Relaxed point defects in SrO2Tl2 (R-3m)

Each is one defect in a periodic cell, named by the atoms that it adds and removes. Nearby atoms may have rearranged, and its site needn't be the most stable one. Unless it was free, the lattice is the bulk crystal's, which may come from another functional.

One O vacancy (O19Sr10Tl20, charge +2), loosely relaxed in r2SCAN+rVV10:
49
Lattice="8.993 -3.1153 0 -3.5972 2.0768 -9.1452 0 12.461 0" pbc="T T T"
Sr -1.779 5.207 -9.117
Sr -3.595 8.318 -9.144
O 5.376 1.015 -7.708
O 0.03 4.114 -7.693
O 3.57 4.125 -7.704
O -1.788 7.279 -7.704
O 1.806 7.279 -7.723
O 5.39 7.267 -7.716
O 0.003 10.415 -7.723
O 3.602 10.416 -7.703
O -1.756 13.47 -7.714
Tl 3.739 -0.073 -6.155
Tl -1.746 3.094 -6.179
Tl 5.396 3.109 -6.179
Tl 1.819 3.252 -6.17
Tl 0.007 6.278 -6.186
Tl 3.602 6.265 -6.19
Tl -1.816 9.31 -6.19
Tl 1.792 9.337 -6.191
Tl 5.391 9.298 -6.215
Tl -0.098 12.37 -6.194
Tl 0.012 2.084 -2.969
Tl 3.6 2.11 -2.959
Tl 7.189 2.107 -2.97
Tl 5.402 5.2 -2.962
Tl -0.012 8.293 -2.971
Tl 3.579 8.304 -2.986
Tl 7.207 8.313 -2.966
Tl 1.782 11.405 -2.978
Tl 5.383 -1.025 -2.934
Tl 1.805 5.195 -2.947
O 1.8 7.241 -1.451
O -0.005 10.399 -1.457
O 7.146 -2.048 -1.379
O 1.789 1.049 -1.422
O 5.388 0.988 -1.366
O 0.007 4.147 -1.413
O 3.588 4.149 -1.432
O 7.194 4.146 -1.43
O 5.411 7.289 -1.439
O 3.635 10.409 -1.372
Sr 3.494 0.055 -0.084
Sr 7.29 0.052 -0.079
Sr 5.4 9.238 -0.08
Sr 5.395 3.118 -0.007
Sr 3.597 6.219 -0.006
Sr 7.209 6.22 -0.014
Sr 1.788 9.332 -0.032
Sr 8.98 9.33 -0.004

One O vacancy (O19Sr10Tl20, charge +1, atomic moments summing to 0.4 μB), loosely relaxed in r2SCAN+rVV10:
49
Lattice="8.993 -3.1153 0 -3.5972 2.0768 -9.1452 0 12.461 0" pbc="T T T"
Sr -1.787 5.206 -9.132
Sr 1.805 5.189 -9.144
Sr 5.379 11.42 -9.138
O 5.392 1.044 -7.727
O 0.012 4.138 -7.715
O 3.6 4.144 -7.716
O -1.793 7.271 -7.724
O 1.803 7.261 -7.722
O 5.402 7.266 -7.72
O 0.004 10.388 -7.723
O 3.594 10.391 -7.722
O -1.783 13.492 -7.719
Tl 3.656 -0.029 -6.192
Tl -1.785 3.104 -6.187
Tl 5.404 3.118 -6.189
Tl 1.804 3.154 -6.194
Tl 0.006 6.239 -6.182
Tl 3.606 6.238 -6.188
Tl -1.797 9.326 -6.19
Tl 1.802 9.333 -6.205
Tl 5.401 9.326 -6.189
Tl -0.031 12.423 -6.198
Tl 0.001 2.07 -2.957
Tl 3.606 2.1 -2.954
Tl 7.185 2.103 -2.968
Tl 1.797 5.186 -2.96
Tl 5.4 5.202 -2.958
Tl -0.004 8.3 -2.962
Tl 3.581 8.304 -2.975
Tl 7.214 8.316 -2.974
Tl 1.789 11.407 -2.961
Tl 5.379 -1.027 -2.943
O 7.159 -2.059 -1.376
O 1.8 1.038 -1.417
O 5.391 1.006 -1.381
O -0.007 4.146 -1.422
O 3.596 4.149 -1.434
O 7.193 4.146 -1.43
O 1.807 7.265 -1.44
O 5.405 7.286 -1.43
O -0.001 10.396 -1.439
O 3.623 10.403 -1.38
Sr 3.527 0.042 -0.052
Sr 7.261 0.041 -0.054
Sr 5.394 9.263 -0.054
Sr 0.01 6.242 -0.002
Sr 3.6 6.218 -0.001
Sr 7.202 6.216 -0.001
Sr 1.798 9.341 -0.006

One Sr vacancy (O20Sr9Tl20, charge -2), loosely relaxed in r2SCAN+rVV10:
49
Lattice="8.993 -3.1153 0 -3.5972 2.0768 -9.1452 0 12.461 0" pbc="T T T"
Sr -1.849 5.109 -9.144
Sr 1.893 11.432 -9.132
O 1.805 1.059 -7.756
O -1.765 7.28 -7.754
O -0.011 10.389 -7.75
O -0.015 4.125 -7.74
O 3.587 4.158 -7.736
O 1.814 7.25 -7.739
O 5.394 7.263 -7.735
O 5.4 1.217 -7.56
O 3.452 10.29 -7.562
O -1.646 13.405 -7.558
Tl 3.655 -0.026 -6.239
Tl -1.859 3.067 -6.238
Tl 1.801 3.075 -6.23
Tl 5.409 3.174 -6.185
Tl -0.015 6.2 -6.228
Tl 3.594 6.249 -6.223
Tl 1.765 9.328 -6.175
Tl -1.785 9.374 -6.217
Tl 5.399 9.417 -6.235
Tl 0.07 12.427 -6.185
Tl 5.326 -1.008 -2.965
Tl 3.635 2.09 -2.976
Tl -0.012 8.242 -2.967
Tl -0.002 1.999 -2.912
Tl 7.181 2.042 -2.927
Tl 1.805 5.171 -2.925
Tl 5.412 5.217 -2.916
Tl 3.594 8.34 -2.918
Tl 7.258 8.351 -2.908
Tl 1.743 11.443 -2.905
O 7.041 -1.987 -1.587
O 1.948 1.131 -1.585
O -0.003 10.198 -1.586
O 5.406 1.027 -1.394
O 7.165 4.14 -1.394
O 0.005 4.153 -1.416
O 3.582 4.165 -1.406
O 1.809 7.26 -1.408
O 5.412 7.294 -1.411
O 3.595 10.356 -1.393
Sr 7.241 -0.084 0
Sr 3.502 -0.02 -0.013
Sr 5.384 3.099 -0.004
Sr -0.001 6.225 -0.001
Sr 3.616 6.245 0.001
Sr 7.24 6.31 -0.001
Sr 1.758 9.429 0

One Tl vacancy (O20Sr10Tl19, charge -1), loosely relaxed in r2SCAN+rVV10:
49
Lattice="8.993 -3.1153 0 -3.5972 2.0768 -9.1452 0 12.461 0" pbc="T T T"
Sr -3.541 2.058 -9.133
Sr 1.785 5.231 -9.118
Sr 5.373 5.184 -9.142
Sr 3.586 8.333 -9.135
Sr -1.824 11.396 -9.108
O 1.832 1.029 -7.774
O 5.398 1.05 -7.753
O -0.024 4.128 -7.726
O 3.588 4.131 -7.738
O -1.797 7.267 -7.734
O 1.789 7.306 -7.692
O 5.36 7.266 -7.667
O 0.026 10.389 -7.724
O 3.605 10.401 -7.728
O -1.741 13.489 -7.704
Tl 3.614 0.006 -6.24
Tl -1.777 3.104 -6.209
Tl 1.808 3.084 -6.242
Tl 5.375 3.084 -6.24
Tl -0.014 6.224 -6.191
Tl 3.588 6.222 -6.181
Tl -1.788 9.33 -6.188
Tl 1.806 9.378 -6.212
Tl 5.405 9.368 -6.17
Tl 0.042 12.467 -6.234
Tl -0.054 2.029 -2.943
Tl 3.654 2.034 -2.938
Tl 7.113 2.047 -2.945
Tl 1.778 5.192 -2.941
Tl 5.383 5.216 -2.94
Tl -0.019 8.318 -2.92
Tl 3.591 8.394 -2.93
Tl 7.211 8.385 -2.933
Tl 1.887 11.383 -2.936
O 7.342 -2.171 -1.396
O 1.831 1.028 -1.435
O 5.399 1.198 -1.393
O -0.005 4.168 -1.433
O 3.59 4.191 -1.416
O 7.186 4.188 -1.398
O 1.767 7.258 -1.405
O 5.388 7.268 -1.428
O 3.468 10.303 -1.381
O -0.004 10.36 -1.409
Sr 3.654 -0.027 -0.107
Sr 7.169 -0.033 -0.13
Sr 5.41 9.386 -0.115
Sr 1.795 3.106 -0.035
Sr 3.59 6.253 -0.005

One interstitial O atom (O21Sr10Tl20, charge -2), relaxed in r2SCAN+rVV10:
51
Lattice="8.993 -3.1153 0 -3.5972 2.0768 -9.1452 0 12.461 0" pbc="T T T"
Sr -1.822 5.147 -9.124
Sr 1.814 5.241 -9.12
Sr -1.757 11.411 -9.131
Sr 5.394 5.174 -9.015
O 1.801 1.031 -7.756
O 1.733 7.353 -7.781
O 0.093 10.448 -7.802
O 3.515 10.421 -7.825
O -1.708 13.529 -7.789
O 5.381 0.97 -7.725
O 3.597 4.059 -7.709
O 0.026 4.159 -7.718
O -1.814 7.157 -7.708
O 5.41 7.297 -7.655
Tl 1.776 9.374 -6.287
Tl 0.035 12.462 -6.279
Tl 3.588 -0.074 -6.242
Tl -1.786 3.055 -6.211
Tl 1.82 3.124 -6.201
Tl 5.405 3.056 -6.204
Tl 0.016 6.262 -6.203
Tl 5.397 9.314 -6.075
Tl 3.6 6.249 -6.032
Tl -1.785 9.355 -6.034
O 5.406 7.267 -4.575
Tl 5.403 5.22 -3.076
Tl 3.59 8.294 -3.114
Tl 7.202 8.29 -3.11
Tl 5.394 -0.983 -2.953
Tl -0.02 2.065 -2.95
Tl 3.588 2.137 -2.936
Tl 7.207 2.15 -2.903
Tl 1.769 5.187 -2.874
Tl 0.025 8.278 -2.865
Tl 1.792 11.388 -2.946
O 5.381 7.24 -1.5
O 7.198 -1.979 -1.437
O 1.774 1.03 -1.433
O 5.414 1.101 -1.425
O 3.508 4.124 -1.359
O 0.002 4.16 -1.396
O 0.07 10.299 -1.372
O 3.621 10.493 -1.443
O 7.281 4.118 -1.321
O 1.706 7.204 -1.35
Sr 5.402 9.357 -0.134
Sr 3.621 0.042 -0.028
Sr 7.198 0.003 -0.001
Sr 3.561 6.244 -0.021
Sr 7.195 6.235 -0.005
Sr -0.012 12.408 -0.031

One interstitial O atom (O21Sr10Tl20, charge -1, atomic moments summing to 0.9 μB), relaxed in r2SCAN+rVV10:
51
Lattice="8.993 -3.1153 0 -3.5972 2.0768 -9.1452 0 12.461 0" pbc="T T T"
Sr -1.822 5.164 -9.112
Sr 1.813 5.229 -9.138
Sr 5.397 5.185 -9.089
Sr -1.772 11.416 -9.141
O 1.738 7.336 -7.771
O 3.522 10.406 -7.79
O -1.711 13.519 -7.79
O 1.793 1.033 -7.745
O 5.383 0.995 -7.712
O 3.608 4.084 -7.738
O 0.023 4.156 -7.73
O -1.814 7.25 -7.684
O 5.418 7.279 -7.687
O 0.021 10.401 -7.717
Tl 3.584 -0.041 -6.224
Tl -1.78 3.079 -6.216
Tl 1.806 3.115 -6.211
Tl 5.375 3.083 -6.197
Tl 0.004 6.258 -6.194
Tl 1.787 9.349 -6.239
Tl -1.891 9.399 -6.171
Tl 0.013 12.477 -6.246
Tl 3.528 6.212 -6.099
Tl 5.388 9.398 -6.119
O 5.411 7.258 -4.582
Tl 7.271 8.326 -3.055
Tl 5.418 -1.008 -2.952
Tl 5.409 5.136 -3.029
Tl 3.697 8.252 -2.989
Tl 1.8 11.391 -2.956
Tl -0.005 2.076 -2.935
Tl 3.583 2.114 -2.934
Tl 7.21 2.114 -2.926
Tl 1.788 5.173 -2.905
Tl 0.019 8.302 -2.908
O 5.381 7.259 -1.465
O 3.618 10.406 -1.464
O 7.187 -2.008 -1.409
O 1.78 1.034 -1.421
O 5.412 1.081 -1.435
O 3.51 4.13 -1.357
O 7.275 4.129 -1.362
O 0.008 4.16 -1.402
O 1.779 7.248 -1.433
O 0.063 10.32 -1.38
Sr 5.397 9.354 -0.06
Sr 3.621 0.025 -0.036
Sr 7.197 -0.001 -0.001
Sr 3.574 6.235 -0.014
Sr 7.198 6.228 -0.002
Sr 8.984 9.312 -0.011

One interstitial O atom (O21Sr10Tl20, charge -3, atomic moments summing to 0.4 μB), relaxed in r2SCAN+rVV10:
51
Lattice="8.993 -3.1153 0 -3.5972 2.0768 -9.1452 0 12.461 0" pbc="T T T"
Sr -1.825 5.142 -9.131
Sr 1.809 5.252 -9.105
Sr -1.747 11.414 -9.12
Sr 5.384 5.181 -8.974
O 3.511 10.43 -7.851
O 5.377 0.947 -7.753
O 1.804 1.011 -7.773
O 1.709 7.357 -7.79
O 0.116 10.443 -7.831
O -1.709 13.542 -7.788
O 3.557 4.033 -7.728
O 0.027 4.155 -7.718
O -1.798 7.125 -7.737
O 5.419 7.338 -7.663
Tl 3.594 -0.071 -6.278
Tl 1.766 9.363 -6.295
Tl 0.032 12.447 -6.287
Tl -1.802 3.063 -6.214
Tl 1.831 3.117 -6.206
Tl 5.414 3.106 -6.169
Tl 0.005 6.261 -6.223
Tl 5.378 9.321 -6.112
Tl -1.828 9.34 -5.987
Tl 3.636 6.234 -5.945
O 5.413 7.288 -4.566
Tl 3.624 8.3 -3.151
Tl 7.195 8.306 -3.201
Tl 5.388 -1.013 -2.971
Tl -0.029 2.069 -2.951
Tl 5.417 5.225 -3.039
Tl 3.598 2.135 -2.94
Tl 7.2 2.15 -2.878
Tl 1.769 5.205 -2.863
Tl 1.797 11.383 -2.934
Tl 0.038 8.279 -2.846
O 5.379 7.205 -1.487
O 7.228 -1.962 -1.427
O 1.776 1.03 -1.437
O 5.415 1.122 -1.403
O 3.51 4.107 -1.364
O -0.003 4.181 -1.379
O 0.09 10.291 -1.359
O 3.606 10.52 -1.421
O 7.282 4.109 -1.299
O 1.684 7.207 -1.314
Sr 5.409 9.355 -0.169
Sr 3.626 0.045 -0.023
Sr 7.197 -0.002 -0.004
Sr 3.549 6.235 -0.03
Sr 7.195 6.23 0
Sr -0.008 12.399 -0.049

One interstitial Sr atom (O20Sr11Tl20, charge +2), relaxed in r2SCAN+rVV10:
51
Lattice="8.993 -3.1153 0 -3.5972 2.0768 -9.1452 0 12.461 0" pbc="T T T"
Sr 5.394 -1.001 -9.126
Sr -1.899 11.417 -9.127
O 1.796 7.226 -7.853
O -1.76 7.264 -7.863
O -0.022 10.341 -7.859
O 1.787 1.04 -7.787
O 5.381 1.068 -7.76
O -0.033 4.124 -7.764
O 3.572 4.179 -7.775
O 5.257 7.204 -7.767
O 3.547 10.362 -7.847
O -1.848 13.482 -7.736
Sr 3.462 6.191 -6.438
Tl -1.713 9.245 -6.39
Tl 1.741 9.367 -6.359
Tl 3.534 -0.017 -6.26
Tl 1.753 3.034 -6.264
Tl 5.377 3.05 -6.308
Tl -0.068 6.226 -6.335
Tl 5.312 9.426 -6.338
Tl -1.806 3.106 -6.211
Tl -0.026 12.433 -6.247
Tl 5.342 7.218 -4.021
Tl 7.244 1.897 -3.058
Tl 5.374 4.478 -3.071
Tl -0.192 8.285 -3.074
Tl 5.361 -1.06 -3.029
Tl 3.503 1.903 -3.045
Tl 0.044 2.147 -3.042
Tl 1.825 5.199 -3.03
Tl 3.035 8.638 -2.99
Tl 1.765 11.518 -3.005
Tl 7.536 8.577 -2.893
O 0.036 4.153 -1.554
O 5.427 7.342 -1.631
O 7.242 -2.046 -1.465
O 1.774 1.026 -1.488
O 5.369 0.967 -1.524
O 3.564 4.075 -1.529
O 7.143 4.063 -1.503
O 1.715 7.291 -1.502
O -0.009 10.445 -1.472
O 3.478 10.39 -1.446
Sr 3.626 6.226 -0.211
Sr 7.138 6.234 -0.184
Sr 7.179 -0.003 -0.056
Sr 5.335 3.026 -0.086
Sr 1.792 3.099 -0.072
Sr -0.015 6.207 -0.115
Sr 5.358 9.351 -0.121
Sr 3.558 -0.036 -0.032

One interstitial Sr atom (O20Sr11Tl20, charge +3, atomic moments summing to 0.8 μB), loosely relaxed in r2SCAN+rVV10:
51
Lattice="8.993 -3.1153 0 -3.5972 2.0768 -9.1452 0 12.461 0" pbc="T T T"
Sr 1.743 11.402 -9.144
O -1.805 7.261 -7.876
O 1.761 1.043 -7.763
O 5.373 1.114 -7.75
O -0.051 4.114 -7.807
O 3.553 4.177 -7.829
O 1.795 7.163 -7.779
O 5.262 7.158 -7.777
O -0.055 10.3 -7.777
O 3.595 10.383 -7.793
O -1.868 13.476 -7.755
Tl -1.72 9.16 -6.509
Tl 5.297 9.548 -6.454
Sr 3.464 6.097 -6.39
Tl 1.722 3.019 -6.302
Tl 5.359 3.087 -6.313
Tl -0.072 6.154 -6.314
Tl 3.538 0.063 -6.218
Tl -1.804 3.151 -6.229
Tl 1.762 9.31 -6.248
Tl -0.072 12.425 -6.211
Tl 5.649 7.425 -4.533
Tl 3.548 1.98 -3.071
Tl 7.134 1.992 -3.098
Tl 0.027 2.102 -3.07
Tl 1.767 5.19 -3.063
Tl -0.11 8.316 -3.096
Tl 5.351 -1.101 -3.028
Tl 1.788 11.428 -3.016
Tl 5.32 4.981 -2.914
Tl 3.402 8.368 -2.837
Tl 7.386 8.462 -2.651
O 5.35 0.934 -1.551
O 0.017 4.145 -1.604
O 7.086 4.145 -1.558
O 1.781 1.023 -1.526
O 3.576 4.127 -1.548
O 1.757 7.281 -1.508
O 5.381 7.295 -1.483
O 3.516 10.299 -1.455
O 7.191 -2.108 -1.422
O -0.046 10.45 -1.425
Sr -0.053 6.197 -0.184
Sr 3.549 -0.055 -0.076
Sr 7.171 0.005 -0.088
Sr 5.323 3.012 -0.14
Sr 1.775 3.104 -0.117
Sr 3.624 6.195 -0.122
Sr 7.129 6.214 -0.085
Sr 0.023 0.085 -0.002
Sr 1.701 9.316 -0.009

One interstitial Sr atom (O20Sr11Tl20, charge +1, atomic moments summing to 0.6 μB), loosely relaxed in r2SCAN+rVV10:
51
Lattice="8.993 -3.1153 0 -3.5972 2.0768 -9.1452 0 12.461 0" pbc="T T T"
Sr 5.374 -1.019 -9.122
O -0.034 10.368 -7.872
O 1.793 1.058 -7.773
O 5.388 1.065 -7.765
O 0.002 4.135 -7.77
O 3.582 4.197 -7.794
O 1.813 7.216 -7.839
O 5.291 7.204 -7.764
O -1.757 7.276 -7.825
O 3.522 10.366 -7.837
O -1.825 13.475 -7.761
Sr 3.507 6.201 -6.421
Tl 1.721 9.375 -6.391
Tl 3.542 -0.038 -6.257
Tl 1.761 3.053 -6.273
Tl 5.381 3.059 -6.345
Tl -0.051 6.244 -6.33
Tl -1.763 9.309 -6.339
Tl 5.338 9.396 -6.28
Tl -0.04 12.432 -6.266
Tl -1.802 3.098 -6.224
Tl 5.099 7.058 -3.695
Tl 5.432 4.247 -3.212
Tl 2.879 8.81 -3.167
Tl 7.291 1.809 -3.113
Tl 3.526 1.851 -3.09
Tl -0.244 8.291 -3.074
Tl 5.352 -1.088 -3.012
Tl 0.065 2.139 -3.022
Tl 1.876 5.214 -3.002
Tl 7.472 8.573 -2.959
Tl 1.707 11.61 -3.034
O 7.233 -2.04 -1.476
O 5.384 0.936 -1.523
O 0.061 4.137 -1.512
O 3.546 4.113 -1.527
O 7.2 4.079 -1.486
O 1.749 7.277 -1.527
O 5.463 7.356 -1.5
O 3.513 10.433 -1.473
O -0.027 10.461 -1.486
O 1.757 1.039 -1.421
Sr 3.627 6.229 -0.2
Sr 7.164 6.227 -0.166
Sr 7.186 -0.001 -0.059
Sr 5.355 3.049 -0.136
Sr 1.816 3.108 -0.064
Sr 0.016 6.212 -0.129
Sr 5.354 9.378 -0.12
Sr 3.566 -0.023 -0.039
Sr 1.718 9.346 -0.041

One interstitial Tl atom (O20Sr10Tl21, charge +3), loosely relaxed in r2SCAN+rVV10:
51
Lattice="8.993 -3.1153 0 -3.5972 2.0768 -9.1452 0 12.461 0" pbc="T T T"
Sr -3.559 2.174 -9.141
Sr 1.803 11.411 -9.031
O 3.61 4.201 -7.793
O 5.381 7.231 -7.824
O -1.793 7.323 -7.789
O 1.785 1.042 -7.682
O 5.416 1.126 -7.71
O -0.017 4.138 -7.734
O 1.847 7.173 -7.744
O -0.033 10.323 -7.692
O 3.684 10.373 -7.69
O -1.854 13.496 -7.702
Tl 3.516 6.112 -6.474
Tl -1.698 9.243 -6.443
Tl 5.416 9.516 -6.396
Tl 3.616 0.094 -6.154
Tl 1.761 3.068 -6.187
Tl -1.793 3.195 -6.177
Tl 5.408 3.172 -6.225
Tl 0.003 6.161 -6.199
Tl 1.887 9.27 -6.134
Tl -0.026 12.434 -6.143
Tl 5.378 7.27 -4.595
Tl 5.388 -1.097 -2.968
Tl 3.595 1.997 -3.02
Tl 7.183 1.988 -3.041
Tl 0.045 2.124 -3.012
Tl 1.833 5.22 -3.047
Tl -0.084 8.381 -3.049
Tl 1.8 11.492 -2.992
Tl 5.381 5.032 -2.786
Tl 3.497 8.409 -2.731
Tl 7.278 8.421 -2.723
O 5.377 0.948 -1.49
O 1.816 1.049 -1.46
O 0.019 4.149 -1.514
O 3.655 4.162 -1.49
O 7.111 4.17 -1.495
O 1.841 7.332 -1.49
O 7.183 -2.12 -1.404
O 5.401 7.302 -1.364
O 3.589 10.321 -1.396
O -0.042 10.471 -1.448
Sr 0.005 6.24 -0.161
Sr 5.354 3.013 -0.057
Sr 3.587 -0.031 0
Sr 7.194 0 -0.024
Sr 1.815 3.143 -0.049
Sr 3.647 6.205 -0.023
Sr 7.194 6.235 -0.021
Sr 1.748 9.366 -0.007

One interstitial Tl atom (O20Sr10Tl21, charge +1), relaxed in r2SCAN+rVV10:
51
Lattice="8.993 -3.1153 0 -3.5972 2.0768 -9.1452 0 12.461 0" pbc="T T T"
Sr -3.562 2.141 -9.136
Sr 0.004 2.071 -9.141
Sr 5.395 5.195 -9.135
Sr -1.835 11.434 -9.064
O 1.777 7.24 -7.789
O -1.751 7.258 -7.783
O 0.035 10.352 -7.765
O 3.61 10.421 -7.774
O 1.798 1.039 -7.716
O 5.402 1.067 -7.693
O -0.009 4.14 -7.7
O 3.574 4.133 -7.748
O 5.371 7.261 -7.683
O -1.794 13.544 -7.72
Tl 3.377 6.11 -6.363
Tl -1.559 9.19 -6.355
Tl 5.381 9.623 -6.33
Tl 3.576 0.052 -6.196
Tl 1.785 3.065 -6.179
Tl 5.395 3.116 -6.189
Tl -1.771 3.16 -6.165
Tl -0.007 6.194 -6.208
Tl 1.847 9.344 -6.208
Tl 0.016 12.451 -6.183
Tl 5.401 7.267 -4.575
Tl 5.402 -1.036 -2.961
Tl 3.574 2.026 -2.983
Tl 7.22 2.023 -2.951
Tl 0.021 2.126 -2.966
Tl 1.787 5.199 -2.968
Tl -0.045 8.303 -2.945
Tl 1.808 11.46 -2.94
Tl 5.411 4.907 -2.822
Tl 7.422 8.429 -2.787
Tl 3.363 8.463 -2.801
O 5.395 1.009 -1.456
O 5.426 7.279 -1.471
O 7.223 -2.055 -1.401
O 1.812 1.049 -1.447
O 3.596 4.104 -1.43
O 7.184 4.116 -1.376
O 0.005 4.152 -1.432
O 1.768 7.298 -1.388
O 0.026 10.41 -1.362
O 3.556 10.394 -1.37
Sr 3.64 6.218 -0.089
Sr 7.197 0 -0.002
Sr 5.365 3.048 -0.012
Sr 1.8 3.118 -0.008
Sr 7.195 6.231 -0.004
Sr 5.4 9.344 -0.016

One interstitial Tl atom (O20Sr10Tl21, charge +2, atomic moments summing to 0.8 μB), relaxed in r2SCAN+rVV10:
51
Lattice="8.993 -3.1153 0 -3.5972 2.0768 -9.1452 0 12.461 0" pbc="T T T"
Sr -0.003 2.057 -9.131
Sr -3.558 2.16 -9.13
Sr -1.84 11.438 -9.102
Sr 1.801 11.416 -9.087
O 3.594 4.164 -7.756
O 1.81 7.211 -7.755
O -1.767 7.289 -7.779
O 1.793 1.038 -7.689
O 5.41 1.093 -7.69
O -0.014 4.139 -7.705
O 5.379 7.248 -7.741
O 0.001 10.338 -7.722
O 3.646 10.398 -7.727
O -1.824 13.52 -7.703
Tl 3.45 6.114 -6.412
Tl -1.626 9.215 -6.395
Tl 5.397 9.569 -6.355
Tl 3.594 0.07 -6.164
Tl 1.773 3.068 -6.174
Tl 5.404 3.14 -6.194
Tl -1.783 3.178 -6.158
Tl -0.002 6.178 -6.193
Tl 1.865 9.312 -6.162
Tl -0.007 12.444 -6.154
Tl 5.401 7.267 -4.575
Tl 5.394 -1.063 -2.956
Tl 3.586 2.012 -2.992
Tl 7.201 2.003 -2.985
Tl 0.034 2.123 -2.975
Tl 1.808 5.206 -2.999
Tl -0.062 8.339 -2.986
Tl 1.806 11.476 -2.956
Tl 5.396 4.967 -2.794
Tl 3.429 8.436 -2.761
Tl 7.347 8.424 -2.738
O 5.387 0.981 -1.458
O 0.009 4.152 -1.46
O 7.204 -2.087 -1.393
O 1.817 1.05 -1.443
O 3.626 4.13 -1.448
O 7.149 4.137 -1.423
O 1.801 7.312 -1.431
O 5.417 7.29 -1.41
O -0.006 10.441 -1.395
O 3.572 10.362 -1.373
Sr 0.002 6.236 -0.063
Sr 3.644 6.213 -0.051
Sr 7.197 -0.001 -0.001
Sr 5.36 3.031 -0.018
Sr 1.807 3.131 -0.018
Sr 7.196 6.23 -0.004

O in place of one Sr atom (O21Sr9Tl20, charge +2), loosely relaxed in r2SCAN+rVV10:
50
Lattice="8.993 -3.1153 0 -3.5972 2.0768 -9.1452 0 12.461 0" pbc="T T T"
Sr -0.109 2.05 -9.079
Sr -1.769 11.466 -9.134
O 5.4 0.272 -8.714
O 1.879 7.224 -7.777
O 5.463 7.291 -7.765
O -0.037 4.079 -7.743
O 3.602 4.06 -7.729
O -1.8 7.212 -7.739
O 0.1 10.413 -7.745
O 1.967 0.861 -7.549
O 3.479 10.289 -7.505
O 5.272 0.929 -7.427
O -1.327 13.231 -7.307
Tl 3.604 6.212 -6.256
Tl 3.724 -0.346 -6.161
Tl 1.891 3.028 -6.188
Tl 5.417 3.214 -6.169
Tl -0.026 6.116 -6.232
Tl 1.806 9.127 -6.151
Tl 5.527 9.246 -6.195
Tl -1.735 9.314 -6.239
Tl -1.629 2.929 -6.089
Tl 0.316 12.203 -6.129
Tl 3.654 2.242 -3.077
Tl 7.004 8.361 -3.082
Tl 5.035 -0.796 -2.98
Tl -0.148 2.158 -2.995
Tl 0.004 8.217 -3.035
Tl 3.531 8.299 -2.982
Tl 7.192 2.107 -2.945
Tl 1.822 5.197 -2.941
Tl 5.438 5.228 -2.924
Tl 1.452 11.628 -2.68
O 6.66 -1.867 -1.919
O 1.997 1.072 -1.764
O 0.068 10.294 -1.677
O 3.346 10.591 -1.705
O 5.314 0.946 -1.43
O -0.036 4.144 -1.44
O 3.578 4.138 -1.416
O 7.183 4.157 -1.421
O 1.848 7.298 -1.415
O 5.424 7.286 -1.421
Sr 7.205 -0.124 -0.053
Sr 1.76 3.01 -0.078
Sr 5.402 3.079 -0.017
Sr 0.009 6.214 -0.021
Sr 3.635 6.203 0
Sr 7.281 6.292 -0.032
Sr 5.575 9.308 -0.02

O in place of one Sr atom (O21Sr9Tl20, charge -2), loosely relaxed in r2SCAN+rVV10:
50
Lattice="8.993 -3.1153 0 -3.5972 2.0768 -9.1452 0 12.461 0" pbc="T T T"
Sr 5.394 5.127 -9.131
O 5.402 0.334 -8.079
O 1.822 1.002 -7.803
O -0.037 4.062 -7.775
O 1.802 7.211 -7.768
O 5.396 7.237 -7.759
O 0.007 10.362 -7.787
O 3.555 4.187 -7.697
O -1.747 7.313 -7.719
O 3.409 10.2 -7.56
O -1.593 13.307 -7.578
O 5.43 1.748 -7.531
Tl 3.638 -0.158 -6.278
Tl -1.826 2.931 -6.286
Tl 1.819 3.018 -6.27
Tl -0.082 6.13 -6.255
Tl 5.411 9.342 -6.268
Tl -1.745 9.4 -6.254
Tl 3.533 6.281 -6.249
Tl 1.735 9.249 -6.196
Tl 0.11 12.374 -6.228
Tl 5.38 3.46 -5.978
Tl 5.32 -1.043 -3.007
Tl -0.001 1.963 -2.965
Tl 3.675 2.066 -3.017
Tl 1.81 5.136 -2.959
Tl -0.015 8.186 -2.987
Tl 1.751 11.39 -2.956
Tl 7.188 2.01 -2.937
Tl 5.414 5.2 -2.897
Tl 3.602 8.298 -2.941
Tl 7.262 8.312 -2.946
O 7.021 -2.023 -1.67
O 1.994 1.087 -1.691
O 0 10.154 -1.623
O 0.011 4.121 -1.462
O 5.416 0.986 -1.412
O 3.586 4.136 -1.42
O 7.164 4.089 -1.398
O 1.801 7.202 -1.435
O 5.415 7.245 -1.431
O 3.598 10.31 -1.426
Sr 3.503 -0.065 -0.054
Sr 7.242 -0.135 -0.054
Sr 1.762 2.963 -0.075
Sr 5.378 3.049 -0.011
Sr 3.609 6.209 -0.012
Sr 7.251 6.265 -0.03
Sr 5.512 9.307 -0.039
Sr 1.761 9.372 -0.043

O in place of one Sr atom (O21Sr9Tl20, charge -4), loosely relaxed in r2SCAN+rVV10:
50
Lattice="8.993 -3.1153 0 -3.5972 2.0768 -9.1452 0 12.461 0" pbc="T T T"
Sr 1.813 5.22 -9.12
Sr 5.375 5.213 -9.117
Sr 0.034 8.347 -9.102
Sr -1.797 11.498 -9.053
O 3.909 10.99 -8.969
Sr 3.712 8.587 -8.914
O 1.702 1.145 -7.947
O 3.594 4.032 -7.847
O -0.05 4.168 -7.797
O -1.77 7.286 -7.753
O 0.134 10.468 -7.808
O 5.501 1.276 -7.671
O 1.722 7.235 -7.665
O 5.547 7.187 -7.669
O -1.594 13.457 -7.553
Tl 3.888 -0.595 -6.861
O 3.708 9.138 -6.505
Tl 1.868 3.053 -6.361
Tl -1.844 3.111 -6.293
Tl 0.267 12.49 -6.264
Tl 5.334 3.14 -6.234
Tl -0.043 6.152 -6.229
Tl -1.789 9.262 -6.172
Tl 3.615 6.613 -6.121
Tl 1.526 9.267 -5.911
Tl 5.871 9.198 -5.77
Tl 5.151 -0.759 -3.216
Tl -0.041 2.159 -3.112
Tl 3.584 2.21 -3.043
Tl 1.687 11.452 -2.984
Tl 7.134 2.137 -2.923
Tl 1.818 5.247 -2.931
Tl 5.477 5.319 -2.859
Tl -0.032 8.2 -2.903
Tl 3.54 8.342 -2.934
Tl 7.475 8.504 -2.451
O 6.832 -1.576 -1.971
O 1.88 1.217 -1.677
O 5.315 1.16 -1.468
O 0 4.229 -1.473
O 0.137 9.979 -1.512
O 3.435 10.472 -1.53
O 3.611 4.224 -1.418
O 1.84 7.241 -1.382
O 5.33 7.289 -1.418
O 7.163 4.198 -1.325
Sr 5.298 9.522 -0.26
Sr 7.241 -0.122 -0.081
Sr 3.432 0.079 -0.104
Sr 1.762 3.122 -0.083
